Relaxed surfaces of NiNb2O6 (Pbcn)

Miller indices refer to the conventional cell with roughly a = 14.0 Å, b = 5.7 Å, c = 5.0 Å. A slab's termination, or an adsorbate's site, needn't be the most stable one. Unless it was free, the lattice is the bulk crystal's, which may come from another functional.

A (010) slab with OH added as an adsorbate (1 H, 16 Nb, 8 Ni and 49 O atoms, net moment 15 μB), relaxed in r2SCAN with the first 45 atoms held:
74
Lattice="5.0137 0 0 0 14.0387 0 0 0 24.9221" pbc="T T F"
O 2.046 1.78 5.509
O 0.461 12.259 5.509
O 4.626 3.604 6.116
O 2.895 10.434 6.116
O 2.796 5.942 6.184
O 4.724 8.097 6.184
Ni 1.253 7.019 6.58
Nb 1.036 2.445 6.727
Nb 1.471 11.594 6.727
Nb 3.73 4.86 7.253
Nb 3.79 9.179 7.253
Ni 3.76 0 7.68
O 0.328 1.016 7.697
O 2.191 3.632 7.734
O 0.316 10.407 7.734
O 2.179 13.023 7.697
O 0.382 5.733 7.77
O 2.125 8.305 7.77
O 2.903 1.147 9.029
O 4.698 3.564 9.009
O 2.904 5.732 9.002
O 4.617 8.306 9.002
O 2.822 10.475 9.009
O 4.617 12.892 9.029
Ni 1.253 0 9.214
Nb 1.295 4.822 9.421
Nb 1.212 9.216 9.421
Nb 3.819 2.261 10.168
Nb 3.701 11.778 10.168
Ni 3.76 7.019 10.345
O 2.149 3.447 10.545
O 0.357 10.592 10.545
O 0.396 1.323 10.597
O 0.423 5.924 10.569
O 2.083 8.114 10.569
O 2.111 12.716 10.597
O 2.903 1.323 11.825
O 4.618 12.716 11.825
O 4.656 3.447 11.877
O 2.93 5.924 11.853
O 4.59 8.114 11.853
O 2.864 10.592 11.877
Ni 1.253 7.019 12.077
Nb 1.312 2.261 12.254
Nb 1.194 11.778 12.254
Nb 3.812 4.835 13.008
Nb 3.811 9.257 13.043
Ni 3.628 0.026 13.153
O 0.368 1.143 13.41
O 2.208 3.538 13.408
O 0.419 5.718 13.418
O 2.211 8.323 13.425
O 2.01 12.95 13.38
O 0.409 10.492 13.471
O 4.487 13.069 14.525
O 4.769 8.285 14.637
O 4.692 3.608 14.685
O 2.912 5.705 14.654
O 2.615 0.958 14.758
O 3.036 10.413 14.827
Ni 1.023 13.982 14.753
Nb 1.235 4.823 15.164
Nb 1.459 9.139 15.196
Nb 3.488 2.385 15.63
Ni 3.863 6.999 15.81
Nb 4.314 11.626 15.837
O 2.128 3.565 16.297
O 0.351 5.907 16.258
O 2.324 8.011 16.266
O 1.01 12.93 16.251
O 0.539 10.269 16.399
H 1.869 12.675 16.673
O 4.464 1.71 16.86
O 3.307 12.086 17.153

A (010) slab with OH added as an adsorbate (1 H, 16 Nb, 8 Ni and 49 O atoms, net moment 15 μB), relaxed in r2SCAN with the first 45 atoms held:
74
Lattice="5.0137 0 0 0 14.0387 0 0 0 24.9221" pbc="T T F"
O 2.046 1.78 5.509
O 0.461 12.259 5.509
O 4.626 3.604 6.116
O 2.895 10.434 6.116
O 2.796 5.942 6.184
O 4.724 8.097 6.184
Ni 1.253 7.019 6.58
Nb 1.036 2.445 6.727
Nb 1.471 11.594 6.727
Nb 3.73 4.86 7.253
Nb 3.79 9.179 7.253
Ni 3.76 0 7.68
O 0.328 1.016 7.697
O 2.191 3.632 7.734
O 0.316 10.407 7.734
O 2.179 13.023 7.697
O 0.382 5.733 7.77
O 2.125 8.305 7.77
O 2.903 1.147 9.029
O 4.698 3.564 9.009
O 2.904 5.732 9.002
O 4.617 8.306 9.002
O 2.822 10.475 9.009
O 4.617 12.892 9.029
Ni 1.253 0 9.214
Nb 1.295 4.822 9.421
Nb 1.212 9.216 9.421
Nb 3.819 2.261 10.168
Nb 3.701 11.778 10.168
Ni 3.76 7.019 10.345
O 2.149 3.447 10.545
O 0.357 10.592 10.545
O 0.396 1.323 10.597
O 0.423 5.924 10.569
O 2.083 8.114 10.569
O 2.111 12.716 10.597
O 2.903 1.323 11.825
O 4.618 12.716 11.825
O 4.656 3.447 11.877
O 2.93 5.924 11.853
O 4.59 8.114 11.853
O 2.864 10.592 11.877
Ni 1.253 7.019 12.077
Nb 1.312 2.261 12.254
Nb 1.194 11.778 12.254
Nb 3.778 4.823 13.008
Nb 3.726 9.215 13.023
Ni 3.799 14.032 13.188
O 2.146 12.945 13.306
O 2.175 3.571 13.397
O 0.377 5.735 13.421
O 2.116 8.339 13.42
O 0.367 10.461 13.363
O 0.472 1.097 13.467
O 2.803 1.042 14.623
O 4.613 8.34 14.642
O 4.66 3.647 14.715
O 2.857 5.754 14.662
Ni 1.333 13.975 14.749
O 2.865 10.499 14.772
O 4.739 13.031 14.779
Nb 1.169 4.931 15.171
Nb 1.235 9.318 15.168
Nb 3.46 2.473 15.68
Ni 3.685 7.116 15.837
Nb 3.71 11.868 15.868
O 2.172 12.968 15.982
O 0.289 10.567 16.141
O 0.23 6 16.235
O 2.036 3.605 16.28
O 2.157 8.201 16.25
O 4.339 1.81 16.99
O 3.736 11.878 17.767
H 3.064 12.4 18.221

A (010) slab (16 Nb, 8 Ni and 48 O atoms, net moment 16 μB), relaxed in r2SCAN with the first 45 atoms held:
72
Lattice="5.0137 0 0 0 14.0387 0 0 0 24.9221" pbc="T T F"
O 2.046 1.78 5.509
O 0.461 12.259 5.509
O 4.626 3.604 6.116
O 2.895 10.434 6.116
O 2.796 5.942 6.184
O 4.724 8.097 6.184
Ni 1.253 7.019 6.58
Nb 1.036 2.445 6.727
Nb 1.471 11.594 6.727
Nb 3.73 4.86 7.253
Nb 3.79 9.179 7.253
Ni 3.76 0 7.68
O 0.328 1.016 7.697
O 2.191 3.632 7.734
O 0.316 10.407 7.734
O 2.179 13.023 7.697
O 0.382 5.733 7.77
O 2.125 8.305 7.77
O 2.903 1.147 9.029
O 4.698 3.564 9.009
O 2.904 5.732 9.002
O 4.617 8.306 9.002
O 2.822 10.475 9.009
O 4.617 12.892 9.029
Ni 1.253 0 9.214
Nb 1.295 4.822 9.421
Nb 1.212 9.216 9.421
Nb 3.819 2.261 10.168
Nb 3.701 11.778 10.168
Ni 3.76 7.019 10.345
O 2.149 3.447 10.545
O 0.357 10.592 10.545
O 0.396 1.323 10.597
O 0.423 5.924 10.569
O 2.083 8.114 10.569
O 2.111 12.716 10.597
O 2.903 1.323 11.825
O 4.618 12.716 11.825
O 4.656 3.447 11.877
O 2.93 5.924 11.853
O 4.59 8.114 11.853
O 2.864 10.592 11.877
Ni 1.253 7.019 12.077
Nb 1.312 2.261 12.254
Nb 1.194 11.778 12.254
Nb 3.802 4.823 13.001
Nb 3.72 9.217 13.001
Ni 3.76 0 13.208
O 0.396 1.146 13.392
O 2.192 3.564 13.413
O 0.397 5.733 13.421
O 2.111 8.306 13.421
O 0.315 10.476 13.413
O 2.109 12.892 13.393
Ni 1.252 0.001 14.741
O 2.833 1.016 14.724
O 4.699 3.631 14.687
O 2.89 5.733 14.652
O 4.633 8.305 14.652
O 2.823 10.407 14.689
O 4.684 13.025 14.73
Nb 1.224 4.859 15.168
Nb 1.286 9.177 15.169
Nb 3.543 2.445 15.694
Nb 3.98 11.592 15.698
Ni 3.761 7.019 15.842
O 0.29 5.941 16.238
O 2.218 8.094 16.24
O 2.119 3.604 16.305
O 0.391 10.432 16.306
O 4.552 1.78 16.912
O 2.974 12.25 16.922

A (010) slab (16 Nb, 8 Ni and 48 O atoms, net moment 16 μB), relaxed in HSE06+D4 with the first 45 atoms held:
72
Lattice="5.0137 0 0 0 14.0387 0 0 0 24.9221" pbc="T T F"
O 2.046 1.78 5.509
O 0.461 12.259 5.509
O 4.626 3.604 6.116
O 2.895 10.434 6.116
O 2.796 5.942 6.184
O 4.724 8.097 6.184
Ni 1.253 7.019 6.58
Nb 1.036 2.445 6.727
Nb 1.471 11.594 6.727
Nb 3.73 4.86 7.253
Nb 3.79 9.179 7.253
Ni 3.76 0 7.68
O 0.328 1.016 7.697
O 2.191 3.632 7.734
O 0.316 10.407 7.734
O 2.179 13.023 7.697
O 0.382 5.733 7.77
O 2.125 8.305 7.77
O 2.903 1.147 9.029
O 4.698 3.564 9.009
O 2.904 5.732 9.002
O 4.617 8.306 9.002
O 2.822 10.475 9.009
O 4.617 12.892 9.029
Ni 1.253 0 9.214
Nb 1.295 4.822 9.421
Nb 1.212 9.216 9.421
Nb 3.819 2.261 10.168
Nb 3.701 11.778 10.168
Ni 3.76 7.019 10.345
O 2.149 3.447 10.545
O 0.357 10.592 10.545
O 0.396 1.323 10.597
O 0.423 5.924 10.569
O 2.083 8.114 10.569
O 2.111 12.716 10.597
O 2.903 1.323 11.825
O 4.618 12.716 11.825
O 4.656 3.447 11.877
O 2.93 5.924 11.853
O 4.59 8.114 11.853
O 2.864 10.592 11.877
Ni 1.253 7.019 12.077
Nb 1.312 2.261 12.254
Nb 1.194 11.778 12.254
Nb 3.787 4.816 12.978
Nb 3.733 9.223 12.978
Ni 3.76 0 13.202
O 0.419 1.165 13.387
O 2.184 3.562 13.385
O 0.37 5.713 13.401
O 2.137 8.325 13.401
O 0.323 10.477 13.385
O 2.088 12.874 13.387
O 2.866 5.715 14.609
O 4.655 8.324 14.609
O 4.681 3.633 14.661
O 2.84 10.406 14.661
Ni 1.253 0 14.752
O 2.836 1.024 14.752
O 4.684 13.015 14.752
Nb 1.205 4.856 15.122
Nb 1.302 9.183 15.122
Nb 3.53 2.468 15.683
Nb 3.991 11.571 15.683
Ni 3.76 7.019 15.777
O 0.296 5.934 16.188
O 2.211 8.105 16.188
O 2.096 3.611 16.253
O 0.411 10.427 16.253
O 4.514 1.843 16.921
O 3.006 12.195 16.921

A (010) slab with OH added as an adsorbate (1 H, 16 Nb, 8 Ni and 49 O atoms, net moment 15 μB), relaxed in HSE06+D4 with the first 45 atoms held:
74
Lattice="5.0137 0 0 0 14.0387 0 0 0 24.9221" pbc="T T F"
O 2.046 1.78 5.509
O 0.461 12.259 5.509
O 4.626 3.604 6.116
O 2.895 10.434 6.116
O 2.796 5.942 6.184
O 4.724 8.097 6.184
Ni 1.253 7.019 6.58
Nb 1.036 2.445 6.727
Nb 1.471 11.594 6.727
Nb 3.73 4.86 7.253
Nb 3.79 9.179 7.253
Ni 3.76 0 7.68
O 0.328 1.016 7.697
O 2.191 3.632 7.734
O 0.316 10.407 7.734
O 2.179 13.023 7.697
O 0.382 5.733 7.77
O 2.125 8.305 7.77
O 2.903 1.147 9.029
O 4.698 3.564 9.009
O 2.904 5.732 9.002
O 4.617 8.306 9.002
O 2.822 10.475 9.009
O 4.617 12.892 9.029
Ni 1.253 0 9.214
Nb 1.295 4.822 9.421
Nb 1.212 9.216 9.421
Nb 3.819 2.261 10.168
Nb 3.701 11.778 10.168
Ni 3.76 7.019 10.345
O 2.149 3.447 10.545
O 0.357 10.592 10.545
O 0.396 1.323 10.597
O 0.423 5.924 10.569
O 2.083 8.114 10.569
O 2.111 12.716 10.597
O 2.903 1.323 11.825
O 4.618 12.716 11.825
O 4.656 3.447 11.877
O 2.93 5.924 11.853
O 4.59 8.114 11.853
O 2.864 10.592 11.877
Ni 1.253 7.019 12.077
Nb 1.312 2.261 12.254
Nb 1.194 11.778 12.254
Nb 3.796 4.829 12.987
Nb 3.822 9.262 13.019
Ni 3.639 0.019 13.133
O 0.399 1.149 13.404
O 2.195 3.533 13.38
O 0.39 5.697 13.404
O 2.236 8.341 13.411
O 0.413 10.494 13.442
O 2.006 12.929 13.369
O 4.513 13.071 14.517
O 2.885 5.683 14.614
O 4.794 8.305 14.597
O 4.668 3.605 14.662
Ni 1.031 13.98 14.738
O 2.613 0.955 14.766
O 3.056 10.412 14.796
Nb 1.213 4.815 15.123
Nb 1.474 9.152 15.153
Nb 3.466 2.394 15.612
Ni 3.859 7.004 15.748
Nb 4.328 11.626 15.798
O 2.097 3.561 16.245
O 0.354 5.895 16.211
O 2.311 8.027 16.217
O 1.024 12.937 16.222
O 0.56 10.287 16.339
H 1.882 12.684 16.637
O 4.426 1.748 16.849
O 3.328 12.086 17.098
